Relaxed point defects in ZnSn2O5 (Cmcm)

Each is one defect in a periodic cell, named by the atoms that it adds and removes. Nearby atoms may have rearranged, and its site needn't be the most stable one. Unless it was free, the lattice is the bulk crystal's, which may come from another functional.

One interstitial Ni atom (NiO50Sn20Zn10, charge +3, atomic moments summing to 1 μB), relaxed in r2SCAN:
81
Lattice="0 0 -10.2799 0 10.3261 0 9.842 5.1631 0" pbc="T T T"
O 1.97 8.32 -9.825
O 0.025 3.12 -9.63
O 3.915 3.119 -9.63
Sn 5.928 3.741 -9.576
Sn 1.97 3.759 -9.62
O 5.871 8.34 -9.564
Sn 0.029 8.86 -9.621
Sn 3.911 8.858 -9.621
Sn 7.853 8.906 -9.576
O 7.911 13.504 -9.564
O 1.97 5.689 -9.153
O 5.784 5.674 -9.109
O 7.995 10.839 -9.106
O 0.52 0.483 -8.996
O 3.421 10.807 -8.996
O 1.973 2.692 -7.718
Zn 1.968 6.968 -7.721
Zn 5.828 7.035 -7.719
Zn 9.65 7.146 -7.72
O 0.146 8.019 -7.717
O 3.794 8.016 -7.718
O 7.867 7.974 -7.717
Ni 1.971 10.892 -7.718
Zn 7.949 12.201 -7.717
Zn 4.131 12.305 -7.719
O 5.914 13.136 -7.716
O 0.519 0.484 -6.44
O 3.421 10.807 -6.439
O 1.972 5.691 -6.285
O 5.789 5.674 -6.327
O 7.995 10.839 -6.327
Sn 5.928 3.743 -5.857
O 5.871 8.341 -5.871
Sn 7.853 8.906 -5.858
O 7.911 13.503 -5.87
O 0.025 3.12 -5.807
O 3.916 3.119 -5.806
Sn 1.971 3.761 -5.818
Sn 0.029 8.862 -5.814
Sn 3.911 8.858 -5.816
O 1.97 8.321 -5.61
O 7.886 7.049 -4.792
O 5.895 12.212 -4.79
Sn 5.923 6.541 -4.47
Sn 7.858 11.705 -4.47
Sn 0.007 1.458 -4.443
O 1.97 2.032 -4.356
Sn 1.969 6.578 -4.402
O 3.972 7.175 -4.425
Sn 3.932 11.783 -4.443
O 9.809 12.34 -4.424
O 1.968 4.637 -3.966
O 5.955 4.591 -4.008
O 4.06 9.849 -4.04
O 7.825 9.754 -4.008
O 9.72 15.013 -4.037
O 4.112 2.33 -2.577
Zn 1.973 3.291 -2.581
Zn 5.943 3.316 -2.58
O 6.058 7.434 -2.577
O 9.668 7.495 -2.577
O 1.97 7.56 -2.578
Zn 3.982 8.471 -2.581
Zn 7.837 8.48 -2.578
O 7.722 12.598 -2.576
Zn 9.799 13.634 -2.579
O 1.972 4.636 -1.192
O 5.957 4.589 -1.147
O 4.059 9.848 -1.117
O 7.824 9.753 -1.146
O 9.723 15.011 -1.118
O 1.969 2.032 -0.802
Sn 1.969 6.577 -0.755
Sn 0.007 1.456 -0.712
Sn 5.923 6.54 -0.685
O 3.971 7.175 -0.733
Sn 7.857 11.704 -0.683
Sn 3.932 11.782 -0.712
O 9.809 12.339 -0.73
O 7.886 7.047 -0.36
O 5.894 12.21 -0.363

Ga in place of one Sn atom (GaO50Sn19Zn10, charge -1), relaxed in r2SCAN:
80
Lattice="0 0 -10.2799 0 10.3261 0 9.842 5.1631 0" pbc="T T T"
O 3.97 3.216 -9.853
O 5.872 8.391 -9.878
Sn 1.982 3.713 -9.57
Sn 5.894 3.778 -9.616
O 2.003 8.299 -9.583
Sn 3.945 8.936 -9.619
Sn 7.855 8.874 -9.575
O 7.83 13.462 -9.596
O 9.839 8.305 -9.497
Sn 9.837 14.026 -9.525
O 5.758 5.719 -9.152
O 4.092 10.878 -9.158
O 2.073 5.666 -9.107
O 7.753 10.828 -9.12
O 0.01 0.476 -9.031
Zn 0.013 1.868 -7.656
O 2.213 2.83 -7.724
Zn 2.022 7.04 -7.696
Zn 5.845 7.007 -7.712
O 7.609 8.003 -7.727
O 4.055 8.071 -7.701
Zn 3.989 12.171 -7.723
Zn 7.811 12.204 -7.712
O 9.825 13.125 -7.673
O 5.796 13.234 -7.696
O 2.214 5.693 -6.31
O 5.862 5.731 -6.263
O 9.836 8.596 -6.333
O 3.973 10.894 -6.271
O 7.624 10.866 -6.318
O 9.823 5.732 -6.223
Sn 1.921 3.744 -5.86
Sn 7.91 8.914 -5.866
Sn 5.866 3.783 -5.774
O 2.013 8.343 -5.81
Sn 3.971 8.946 -5.781
O 7.825 13.517 -5.777
Sn 9.84 14.11 -5.824
O 3.913 3.244 -5.559
O 5.922 8.409 -5.552
O 0 7.111 -4.727
O 1.787 2.006 -4.61
O 8.045 7.176 -4.591
Sn 1.966 6.573 -4.479
Sn 7.871 11.743 -4.487
Ga 9.838 6.422 -4.375
Sn 6.011 6.632 -4.418
O 3.95 7.178 -4.354
Sn 3.821 11.795 -4.423
O 5.881 12.339 -4.351
O 1.746 4.641 -4.003
O 0.02 9.769 -3.956
O 8.086 9.813 -4.012
O 6.002 4.685 -3.934
O 3.829 9.846 -3.942
O 3.719 2.345 -2.57
Zn 1.802 3.27 -2.616
Zn 6.033 3.271 -2.58
O 1.818 7.446 -2.568
O 6.098 7.516 -2.568
Zn 3.825 8.434 -2.584
Zn 8.044 8.437 -2.631
Zn 0.001 8.472 -2.554
O 8.022 12.614 -2.574
O 0.001 2.194 -2.533
O 1.84 4.582 -1.158
O 6.032 4.646 -1.188
O 8.012 9.742 -1.166
O 3.783 9.805 -1.191
O 9.827 14.899 -1.089
O 3.91 7.144 -0.786
O 5.924 12.307 -0.809
Sn 1.951 6.527 -0.686
Sn 5.918 6.597 -0.737
Sn 7.884 11.688 -0.695
Sn 3.919 11.756 -0.739
Sn 0 1.359 -0.623
O 1.943 1.915 -0.458
O 7.898 7.074 -0.462
O 9.838 12.249 -0.442

Ga in place of one Sn atom (GaO50Sn19Zn10, charge +1), loosely relaxed in r2SCAN:
80
Lattice="0 0 -10.2799 0 10.3261 0 9.842 5.1631 0" pbc="T T T"
O 3.963 3.278 -9.985
O 5.866 8.408 -9.837
O 1.999 8.358 -9.658
Sn 1.998 3.768 -9.604
Sn 5.87 3.808 -9.606
Sn 3.944 8.974 -9.634
O 0.004 3.184 -9.476
Sn 7.844 8.917 -9.53
O 7.811 13.475 -9.517
Sn 9.829 14.055 -9.513
O 4.071 10.917 -9.198
O 2.066 5.708 -9.105
O 5.694 5.74 -9.141
O 7.712 10.863 -9.074
O 9.751 5.653 -8.932
O 2.261 2.869 -7.773
Zn 0.048 1.954 -7.677
Zn 5.824 7.003 -7.689
Zn 2.072 7.068 -7.705
O 7.627 7.966 -7.724
O 3.983 8.075 -7.705
Zn 3.97 12.118 -7.723
Zn 7.731 12.231 -7.671
O 5.71 13.232 -7.688
O 0.119 8.047 -7.646
O 0.002 3.46 -6.386
O 0.827 0.639 -6.261
O 2.258 5.738 -6.293
O 5.77 5.687 -6.264
O 4.016 10.849 -6.276
O 7.626 10.844 -6.303
Sn 1.928 3.803 -5.981
Sn 7.905 8.886 -5.884
O 7.853 13.52 -5.878
Sn 5.842 3.75 -5.777
Sn 0.066 8.901 -5.788
Sn 3.979 8.899 -5.78
O 2.035 8.334 -5.633
O 5.922 8.34 -5.596
O 3.822 3.152 -5.487
O 1.371 1.422 -5.099
O 8.037 7.046 -4.767
O 0.014 7.08 -4.721
Sn 7.91 11.7 -4.483
Sn 1.98 6.518 -4.426
Sn 5.986 6.593 -4.429
Sn 3.978 11.704 -4.435
O 5.937 12.349 -4.368
O 3.961 7.117 -4.289
O 1.68 4.509 -4.08
Ga 9.609 6.413 -4.022
O 8.081 9.747 -4.019
O 9.593 14.92 -3.99
O 6.014 4.649 -3.942
O 3.963 9.787 -3.939
O 3.432 2.194 -2.682
O 1.777 7.438 -2.57
O 6.147 7.501 -2.584
Zn 3.907 8.408 -2.562
O 8.059 12.597 -2.577
Zn 1.78 3.346 -2.548
Zn 6.306 3.367 -2.544
O 9.824 7.426 -2.479
Zn 0.013 8.476 -2.515
Zn 7.92 8.535 -2.532
O 1.806 4.658 -1.166
O 6.177 4.695 -1.153
O 3.827 9.826 -1.214
O 8.026 9.801 -1.108
O 9.815 14.971 -1.077
O 5.911 12.355 -0.881
O 3.922 7.165 -0.82
Sn 3.896 11.78 -0.788
Sn 1.945 6.595 -0.668
Sn 5.923 6.625 -0.708
Sn 7.864 11.729 -0.642
Sn 9.82 6.572 -0.522
O 7.894 7.15 -0.464
O 1.917 1.949 -0.438
O 9.815 12.313 -0.437

Ga in place of one Sn atom (GaO50Sn19Zn10, atomic moments summing to 0.9 μB), loosely relaxed in r2SCAN:
80
Lattice="0 0 -10.2799 0 10.3261 0 9.842 5.1631 0" pbc="T T T"
O 3.967 3.223 -9.868
O 5.87 8.383 -9.863
Sn 1.991 3.719 -9.566
Sn 5.892 3.777 -9.616
O 2.002 8.303 -9.606
Sn 3.945 8.939 -9.62
Sn 7.847 8.873 -9.568
O 7.834 13.46 -9.576
Sn 9.84 14.002 -9.528
O 9.841 8.285 -9.442
O 5.749 5.717 -9.154
O 4.084 10.881 -9.157
O 2.079 5.673 -9.115
O 7.762 10.826 -9.121
O 0.014 0.469 -9.018
O 2.217 2.829 -7.722
Zn 2.045 7.039 -7.705
Zn 5.834 7.002 -7.713
Zn 9.828 7.031 -7.672
O 0.01 7.958 -7.677
O 7.624 7.98 -7.723
O 4.037 8.069 -7.699
Zn 3.991 12.166 -7.718
Zn 7.789 12.203 -7.717
O 5.788 13.229 -7.698
O 2.185 5.696 -6.311
O 5.859 5.728 -6.262
O 9.838 8.532 -6.322
O 3.967 10.893 -6.267
O 7.65 10.859 -6.321
O 9.831 5.729 -6.238
Sn 1.934 3.744 -5.862
Sn 7.901 8.906 -5.867
Sn 5.865 3.779 -5.78
O 2.01 8.347 -5.788
Sn 0.001 8.918 -5.837
Sn 3.971 8.946 -5.778
O 7.83 13.509 -5.803
O 5.921 8.4 -5.56
O 3.914 3.242 -5.549
O 9.838 12.296 -4.692
O 1.786 2.009 -4.601
O 8.049 7.171 -4.603
Sn 1.967 6.576 -4.474
Sn 7.869 11.738 -4.482
Ga 9.839 6.465 -4.36
Sn 6.008 6.627 -4.415
Sn 3.829 11.792 -4.418
O 5.89 12.339 -4.356
O 3.951 7.178 -4.346
O 1.736 4.643 -4.007
O 0 9.8 -3.982
O 8.099 9.806 -4.016
O 6.015 4.677 -3.939
O 3.835 9.844 -3.936
O 3.723 2.351 -2.571
Zn 1.811 3.279 -2.618
Zn 6.019 3.273 -2.578
O 1.808 7.465 -2.571
O 6.121 7.509 -2.568
Zn 3.825 8.44 -2.579
Zn 8.031 8.443 -2.63
O 8.024 12.621 -2.575
Zn 9.834 13.647 -2.57
O 9.835 7.373 -2.531
O 1.809 4.581 -1.156
O 6.053 4.645 -1.188
O 8.02 9.735 -1.161
O 3.791 9.813 -1.192
O 9.823 14.915 -1.087
O 3.912 7.15 -0.808
O 5.93 12.312 -0.807
Sn 1.954 6.53 -0.696
Sn 5.918 6.595 -0.737
Sn 7.883 11.684 -0.699
Sn 3.921 11.763 -0.738
Sn 9.84 6.545 -0.629
O 1.935 1.921 -0.458
O 9.835 12.26 -0.464
O 7.902 7.071 -0.438

Ti in place of one Sn atom (O50Sn19TiZn10), loosely relaxed in r2SCAN:
80
Lattice="0 0 -10.2799 0 10.3261 0 9.842 5.1631 0" pbc="T T T"
O 3.962 3.19 -9.771
O 5.895 8.373 -9.821
O 7.839 13.494 -9.675
Sn 1.978 3.728 -9.576
Sn 5.898 3.777 -9.62
O 1.998 8.312 -9.567
Sn 3.95 8.928 -9.611
Sn 7.864 8.908 -9.592
Sn 9.838 14.031 -9.57
O 9.835 8.318 -9.507
O 9.81 5.649 -9.094
O 2.097 5.67 -9.105
O 5.854 5.719 -9.146
O 4.042 10.869 -9.141
O 7.731 10.852 -9.123
O 2.109 2.82 -7.715
Zn 2.024 7.046 -7.718
Zn 5.888 7.021 -7.719
Zn 9.817 7.045 -7.72
O 4.052 8.04 -7.703
O 7.718 8.012 -7.717
Zn 3.973 12.186 -7.722
Zn 7.819 12.198 -7.718
O 9.779 13.133 -7.702
O 5.86 13.21 -7.701
O 2.019 5.684 -6.317
O 5.886 5.72 -6.283
O 9.814 5.698 -6.288
O 4 10.877 -6.288
O 7.808 10.865 -6.299
Sn 1.947 3.729 -5.852
O 9.834 8.289 -5.942
Sn 9.836 14.079 -5.862
Sn 5.886 3.773 -5.794
O 1.985 8.342 -5.835
Sn 3.958 8.93 -5.806
Sn 7.891 8.909 -5.837
O 7.848 13.525 -5.722
O 3.929 3.206 -5.637
O 5.922 8.388 -5.595
O 1.865 1.936 -4.625
O 7.981 7.111 -4.566
O 0.011 7.2 -4.595
Ti 0.005 1.367 -4.513
Sn 1.963 6.561 -4.464
Sn 5.955 6.606 -4.427
O 3.929 7.159 -4.442
Sn 7.883 11.74 -4.444
Sn 3.882 11.758 -4.434
O 5.899 12.32 -4.389
O 1.84 4.615 -3.996
O 3.837 9.812 -3.958
O 8.023 9.791 -3.982
O 0.027 9.928 -4.003
O 5.935 4.661 -3.948
O 0.03 2.218 -2.585
O 3.774 2.339 -2.582
Zn 1.864 3.275 -2.583
Zn 5.924 3.269 -2.576
O 1.861 7.461 -2.571
O 6.012 7.524 -2.583
Zn 3.893 8.431 -2.575
Zn 8.007 8.432 -2.579
Zn 0.022 8.491 -2.625
O 8.015 12.648 -2.57
O 1.865 4.603 -1.157
O 5.949 4.653 -1.195
O 0.039 9.739 -1.15
O 3.831 9.805 -1.185
O 8.006 9.784 -1.169
O 5.908 12.32 -0.793
Sn 0.004 1.363 -0.681
Sn 1.962 6.547 -0.68
Sn 5.917 6.598 -0.731
O 3.919 7.159 -0.739
Sn 3.921 11.749 -0.722
Sn 7.883 11.728 -0.698
O 7.907 7.134 -0.585
O 1.942 1.951 -0.512
O 0.009 7.082 -0.445

Ti in place of one Sn atom (O50Sn19TiZn10, charge +2), loosely relaxed in r2SCAN:
80
Lattice="0 0 -10.2799 0 10.3261 0 9.842 5.1631 0" pbc="T T T"
O 3.903 3.221 -9.808
O 5.949 8.357 -9.809
Sn 1.954 3.78 -9.569
Sn 5.872 3.766 -9.589
O 1.986 8.354 -9.624
Sn 3.965 8.918 -9.599
Sn 7.875 8.96 -9.565
O 7.839 13.505 -9.601
Sn 9.832 14.022 -9.553
O 9.82 8.301 -9.508
O 2.019 5.708 -9.097
O 5.984 5.719 -9.131
O 3.938 10.866 -9.114
O 7.815 10.884 -9.089
O 9.779 5.621 -8.986
O 2.065 2.845 -7.714
Zn 5.911 7.017 -7.693
Zn 2.01 7.069 -7.717
Zn 9.809 7.077 -7.668
O 0.018 7.941 -7.706
O 4.019 8.019 -7.707
O 7.772 8.002 -7.714
Zn 3.917 12.17 -7.687
Zn 7.831 12.216 -7.682
O 5.762 13.184 -7.7
O 9.806 5.632 -6.329
O 1.928 5.726 -6.317
O 5.901 5.676 -6.295
O 7.875 10.845 -6.292
O 3.856 10.851 -6.266
Sn 1.923 3.788 -5.876
O 9.835 8.248 -5.891
Sn 9.822 14.01 -5.861
Sn 5.856 3.734 -5.812
Sn 3.957 8.899 -5.808
Sn 7.894 8.909 -5.832
O 7.84 13.476 -5.819
O 5.939 8.333 -5.659
O 1.968 8.375 -5.728
O 3.86 3.152 -5.597
O 1.832 1.761 -4.583
Ti 9.661 6.397 -4.623
Sn 1.96 6.59 -4.453
O 3.924 7.13 -4.53
O 5.922 12.299 -4.501
O 9.835 12.349 -4.511
Sn 5.897 6.557 -4.448
O 7.929 7.098 -4.442
Sn 3.981 11.702 -4.413
Sn 7.884 11.732 -4.446
O 1.931 4.628 -4.013
O 5.894 4.62 -3.96
O 7.956 9.779 -3.967
O 9.656 15.018 -4.002
O 4.014 9.773 -3.943
O 1.046 2.068 -3.342
O 3.915 2.327 -2.578
Zn 5.989 3.285 -2.551
O 1.934 7.5 -2.566
O 5.844 7.499 -2.58
O 7.897 12.656 -2.565
Zn 9.82 13.638 -2.577
Zn 2.31 3.51 -2.515
Zn 3.861 8.433 -2.545
Zn 7.464 8.641 -2.532
O 5.918 4.646 -1.172
O 3.902 9.812 -1.169
O 1.805 4.678 -1.138
O 0.019 9.808 -1.135
O 7.958 9.841 -1.14
O 7.982 7.202 -0.85
Sn 1.961 6.615 -0.661
Sn 5.93 6.578 -0.707
Sn 3.911 11.745 -0.685
Sn 7.861 11.778 -0.661
O 5.891 12.329 -0.655
O 1.89 2.021 -0.623
O 3.938 7.148 -0.625
O 9.831 12.339 -0.573
Sn 0.002 1.354 -0.48

As in place of one O atom (AsO49Sn20Zn10, charge -1), loosely relaxed in r2SCAN:
80
Lattice="0 0 -10.2799 0 10.3261 0 9.842 5.1631 0" pbc="T T T"
O 2.052 8.393 -9.876
O 7.792 13.558 -9.882
O 3.952 3.179 -9.758
O 5.891 8.345 -9.771
Sn 5.879 3.786 -9.654
Sn 3.964 8.949 -9.651
Sn 1.988 3.753 -9.595
Sn 0.001 8.91 -9.622
Sn 7.854 8.913 -9.596
O 9.841 8.4 -9.484
O 2.378 5.663 -9.192
O 7.478 10.827 -9.19
O 5.869 5.718 -9.142
O 9.839 5.712 -9.109
O 3.977 10.881 -9.138
Zn 0.024 1.913 -7.71
O 2.088 2.862 -7.712
Zn 2.351 6.885 -7.712
Zn 5.916 7.024 -7.711
O 7.736 8.032 -7.712
O 4.011 8.052 -7.711
Zn 7.481 12.051 -7.712
Zn 3.925 12.194 -7.709
As 9.837 12.502 -7.709
O 5.839 13.224 -7.71
O 5.873 5.719 -6.28
O 9.833 5.712 -6.311
O 3.969 10.88 -6.282
O 2.373 5.663 -6.232
O 7.465 10.83 -6.23
O 9.84 8.4 -5.94
Sn 1.987 3.752 -5.827
Sn 5.878 3.788 -5.766
Sn 3.963 8.948 -5.77
Sn 7.853 8.916 -5.83
Sn 9.84 14.075 -5.793
O 3.952 3.176 -5.666
O 5.891 8.344 -5.651
O 2.05 8.391 -5.549
O 7.791 13.566 -5.526
O 1.93 1.981 -4.625
O 7.911 7.149 -4.604
Sn 9.841 6.563 -4.47
O 0 7.081 -4.513
Sn 1.99 6.586 -4.428
Sn 5.927 6.603 -4.41
Sn 7.851 11.75 -4.427
Sn 3.912 11.765 -4.411
O 3.973 7.167 -4.322
O 5.866 12.33 -4.314
O 1.803 4.634 -3.982
O 0.004 9.799 -3.957
O 8.046 9.799 -3.985
O 5.84 4.679 -3.925
O 3.985 9.84 -3.927
O 0.009 2.293 -2.57
O 3.711 2.352 -2.57
Zn 1.897 3.321 -2.571
Zn 5.991 3.282 -2.571
O 1.909 7.503 -2.571
O 6.113 7.525 -2.571
Zn 0.005 8.415 -2.569
Zn 3.874 8.442 -2.57
Zn 7.941 8.481 -2.575
O 7.935 12.668 -2.569
O 1.798 4.634 -1.16
O 5.857 4.679 -1.216
O 0.001 9.797 -1.179
O 3.989 9.841 -1.214
O 8.038 9.797 -1.163
O 3.973 7.165 -0.822
O 5.868 12.33 -0.824
Sn 0 1.4 -0.671
Sn 1.991 6.585 -0.714
Sn 5.927 6.604 -0.731
Sn 7.853 11.747 -0.713
Sn 3.914 11.766 -0.73
O 0.001 7.079 -0.626
O 1.931 1.979 -0.515
O 7.912 7.146 -0.535

As in place of one O atom (AsO49Sn20Zn10, charge +1), loosely relaxed in r2SCAN:
80
Lattice="0 0 -10.2799 0 10.3261 0 9.842 5.1631 0" pbc="T T T"
O 3.977 3.255 -9.958
O 5.834 8.36 -9.843
O 2.032 8.26 -9.704
Sn 7.763 8.967 -9.658
Sn 2.029 3.768 -9.597
Sn 5.897 3.79 -9.625
O 9.807 8.466 -9.625
Sn 3.921 8.963 -9.623
O 7.84 13.496 -9.569
Sn 0.021 8.856 -9.445
O 2.108 5.698 -9.152
O 5.761 5.731 -9.168
O 4.139 10.901 -9.163
O 7.7 10.875 -9.138
As 1.049 10.742 -8.034
Zn 9.556 7.437 -7.871
O 7.662 8.056 -7.771
O 2.374 3.032 -7.738
Zn 2.037 7.003 -7.724
Zn 5.77 7.004 -7.728
O 3.978 8.068 -7.709
Zn 4.032 12.165 -7.707
Zn 7.776 12.18 -7.7
O 5.797 13.235 -7.709
O 9.824 12.885 -7.64
O 9.78 5.423 -6.46
O 2.169 5.705 -6.299
O 5.816 5.715 -6.295
O 7.62 10.844 -6.295
O 4.057 10.888 -6.265
O 9.828 8.326 -6.065
Sn 2.003 3.758 -5.886
Sn 7.824 8.916 -5.863
Sn 5.871 3.78 -5.796
Sn 3.927 8.945 -5.798
O 7.795 13.442 -5.761
Sn 9.804 13.848 -5.802
O 1.985 8.317 -5.725
O 5.87 8.355 -5.633
O 3.956 3.23 -5.499
O 1.895 1.905 -4.781
O 7.93 7.09 -4.732
O 9.816 12.151 -4.664
Sn 9.837 6.509 -4.57
Sn 1.967 6.544 -4.444
Sn 5.918 6.596 -4.438
Sn 7.836 11.697 -4.428
Sn 3.904 11.755 -4.407
O 3.928 7.154 -4.333
O 5.894 12.315 -4.263
O 1.754 4.598 -4.037
O 6.017 4.667 -3.958
O 8.038 9.754 -4.018
O 9.789 14.92 -4.016
O 3.844 9.81 -3.948
O 0.008 2.293 -2.638
O 3.587 2.276 -2.568
Zn 1.892 3.345 -2.621
Zn 6.131 3.313 -2.578
O 1.774 7.482 -2.584
O 6.146 7.487 -2.597
Zn 3.796 8.443 -2.571
Zn 7.911 8.484 -2.602
O 8.054 12.666 -2.574
Zn -0.001 8.557 -2.473
O 1.812 4.604 -1.18
O 6.112 4.662 -1.191
O 3.802 9.825 -1.192
O 7.921 9.831 -1.212
O 9.791 15.045 -0.99
O 3.925 7.132 -0.893
Sn 5.897 6.588 -0.757
O 5.929 12.35 -0.841
Sn 1.951 6.558 -0.717
Sn 9.832 6.682 -0.746
Sn 3.938 11.766 -0.739
Sn 7.886 11.772 -0.69
O 7.9 7.122 -0.456
O 9.833 12.334 -0.468
O 1.912 1.848 -0.291

As in place of one O atom (AsO49Sn20Zn10, charge +3), relaxed in r2SCAN:
80
Lattice="0 0 -10.2799 0 10.3261 0 9.842 5.1631 0" pbc="T T T"
O 3.994 3.239 -9.865
O 5.849 8.403 -9.868
Sn 2.072 3.71 -9.606
Sn 5.935 3.815 -9.648
O 1.987 8.28 -9.574
Sn 7.771 8.874 -9.609
Sn 3.91 8.979 -9.646
O 7.859 13.449 -9.585
O -0.001 4.039 -9.192
O 5.832 5.755 -9.161
O 4.019 10.919 -9.159
O 9.837 5.995 -9.146
Sn 0 9.098 -9.098
O 2.012 5.691 -9.027
O 7.829 10.857 -9.032
As 0.001 5.795 -8.649
O 2.102 2.859 -7.732
Zn 5.951 7.025 -7.705
O 7.736 8.026 -7.732
O 4.156 8.115 -7.725
Zn 3.888 12.191 -7.702
O 5.689 13.281 -7.726
Zn 2.622 6.933 -7.618
Zn 9.834 7.169 -7.638
Zn 7.201 12.079 -7.619
O 9.822 5.701 -6.374
O 2.151 5.665 -6.292
O 5.742 5.763 -6.279
O 7.699 10.828 -6.292
O 4.113 10.926 -6.28
O 2.021 8.315 -5.96
Sn 0 8.904 -5.974
O 7.823 13.476 -5.956
O 9.841 8.362 -5.941
Sn 1.992 3.74 -5.8
Sn 5.894 3.839 -5.781
Sn 7.85 8.904 -5.798
Sn 3.951 9.002 -5.781
O 3.965 3.242 -5.582
O 5.879 8.406 -5.578
O 0.002 7.12 -4.86
O 1.943 1.979 -4.611
O 7.9 7.149 -4.595
Sn 0 1.379 -4.526
Sn 1.929 6.587 -4.45
Sn 5.895 6.642 -4.421
Sn 3.948 11.804 -4.423
Sn 7.915 11.753 -4.449
O 3.881 7.226 -4.337
O 5.962 12.39 -4.332
O 0.01 9.758 -4.066
O 1.792 4.648 -3.971
O 8.05 9.815 -3.97
O 6.025 4.713 -3.945
O 3.815 9.876 -3.946
O 0.004 2.224 -2.607
O 3.813 2.416 -2.565
Zn 1.893 3.354 -2.553
Zn 5.752 3.356 -2.587
O 1.652 7.426 -2.552
O 6.021 7.582 -2.564
Zn 4.089 8.52 -2.588
Zn 7.948 8.518 -2.554
Zn 0.009 8.569 -2.584
O 8.196 12.597 -2.553
O 6.08 4.69 -1.209
O 3.755 9.853 -1.208
O 1.948 4.676 -1.11
O 7.9 9.842 -1.111
O 0.008 9.549 -0.909
Sn 0.001 1.196 -0.845
O 3.93 7.19 -0.779
O 5.912 12.351 -0.783
Sn 1.995 6.639 -0.723
Sn 5.927 6.622 -0.741
Sn 3.915 11.784 -0.74
Sn 7.85 11.804 -0.726
O 1.851 2.038 -0.556
O 7.991 7.203 -0.563
O 0.001 6.64 -0.019

As in place of one O atom (AsO49Sn20Zn10, atomic moments summing to 0.7 μB), loosely relaxed in r2SCAN:
80
Lattice="0 0 -10.2799 0 10.3261 0 9.842 5.1631 0" pbc="T T T"
O 3.939 3.202 -9.788
O 5.904 8.368 -9.795
Sn 5.866 3.798 -9.655
O 2.055 8.34 -9.723
Sn 3.975 8.958 -9.652
O 7.786 13.512 -9.743
Sn 1.975 3.738 -9.603
Sn 7.866 8.901 -9.605
Sn 9.84 14.067 -9.611
O -0.001 3.203 -9.509
O 2.246 5.666 -9.159
O 7.594 10.829 -9.166
O 5.832 5.729 -9.143
O 9.836 5.697 -9.104
O 4.018 10.89 -9.141
Zn 0.005 1.902 -7.71
O 2.08 2.857 -7.711
Zn 2.559 6.85 -7.71
Zn 5.957 7.025 -7.711
O 7.754 8.024 -7.712
O 4.093 8.074 -7.71
Zn 7.266 11.999 -7.714
Zn 3.879 12.187 -7.711
As 9.832 12.414 -7.707
O 5.754 13.239 -7.71
O 2.254 5.665 -6.26
O 5.837 5.729 -6.278
O 9.835 5.697 -6.316
O 7.587 10.831 -6.257
O 4.014 10.89 -6.28
O 9.841 8.367 -5.914
Sn 1.976 3.738 -5.819
Sn 5.867 3.799 -5.767
Sn 0.002 8.904 -5.809
Sn 7.866 8.903 -5.819
Sn 3.977 8.959 -5.768
O 2.058 8.34 -5.697
O 7.789 13.515 -5.676
O 3.94 3.202 -5.633
O 5.905 8.367 -5.627
O 1.934 1.972 -4.603
O 7.91 7.14 -4.588
Sn 0.001 1.388 -4.466
O 0.003 7.104 -4.507
Sn 1.982 6.583 -4.43
Sn 5.925 6.61 -4.409
O 3.959 7.168 -4.359
Sn 3.917 11.771 -4.411
Sn 7.863 11.751 -4.429
O 5.883 12.332 -4.354
O 1.823 4.636 -3.981
O 0.012 9.779 -3.972
O 8.023 9.803 -3.982
O 5.912 4.68 -3.928
O 3.923 9.84 -3.929
O 0.007 2.288 -2.57
O 3.768 2.369 -2.571
Zn 1.908 3.312 -2.571
Zn 5.963 3.277 -2.571
O 1.92 7.505 -2.57
O 6.067 7.541 -2.57
Zn 0.008 8.42 -2.57
Zn 3.889 8.437 -2.57
Zn 7.944 8.475 -2.573
O 7.926 12.676 -2.571
O 1.827 4.635 -1.16
O 5.911 4.68 -1.213
O 0.005 9.779 -1.167
O 3.918 9.839 -1.211
O 8.021 9.801 -1.163
O 3.957 7.167 -0.781
O 5.883 12.33 -0.789
Sn 0.001 1.387 -0.675
Sn 1.981 6.583 -0.71
Sn 5.924 6.61 -0.732
Sn 7.862 11.749 -0.715
Sn 3.917 11.771 -0.731
O 0.001 7.103 -0.633
O 7.909 7.138 -0.551
O 1.934 1.971 -0.538
